Relaxed crystal structures

MnFe6Co2 (C2/m), relaxed in r2SCAN:
{"group": "C2/m", "cell": {"a": 11.92, "b": 4.022, "c": 4.765, "beta": 112.52}, "sites": [["Mn", "2a", 0, 0, 0], ["Fe", "4i", 0.2222, 0, 0.1029], ["Fe", "4i", 0.3343, 0, 0.6681], ["Fe", "4i", 0.4405, 0, 0.2292], ["Co", "4i", 0.1124, 0, 0.5615]]}

Fe2CoNi (Fm-3m), relaxed in r2SCAN:
{"group": "Fm-3m", "cell": {"a": 5.68}, "sites": [["Fe", "8c", 0.25, 0.25, 0.25], ["Co", "4a", 0, 0, 0], ["Ni", "4b", 0.5, 0.5, 0.5]]}

FeCo6Cu (Fm-3m), relaxed in r2SCAN:
{"group": "Fm-3m", "cell": {"a": 7.072}, "sites": [["Fe", "4a", 0, 0, 0], ["Cu", "4b", 0.5, 0.5, 0.5], ["Co", "24d", 0, 0.25, 0.25]]}

Fe2CoNi5 (I4/mmm), relaxed in r2SCAN:
{"group": "I4/mmm", "cell": {"a": 4.941, "c": 7.094}, "sites": [["Co", "2a", 0, 0, 0], ["Ni", "2b", 0, 0, 0.5], ["Fe", "4c", 0, 0.5, 0], ["Ni", "8f", 0.25, 0.25, 0.25]]}

FeCoNi2 (I4/mmm), relaxed in r2SCAN:
{"group": "I4/mmm", "cell": {"a": 3.482, "c": 7.156}, "sites": [["Fe", "2a", 0, 0, 0], ["Co", "2b", 0, 0, 0.5], ["Ni", "4d", 0, 0.5, 0.25]]}

FeCoNi2 (P42/mmc), relaxed in r2SCAN:
{"group": "P4_2/mmc", "cell": {"a": 3.547, "c": 6.893}, "sites": [["Fe", "2e", 0, 0, 0.25], ["Ni", "2f", 0.5, 0.5, 0.25], ["Co", "2c", 0, 0.5, 0], ["Ni", "2d", 0, 0.5, 0.5]]}
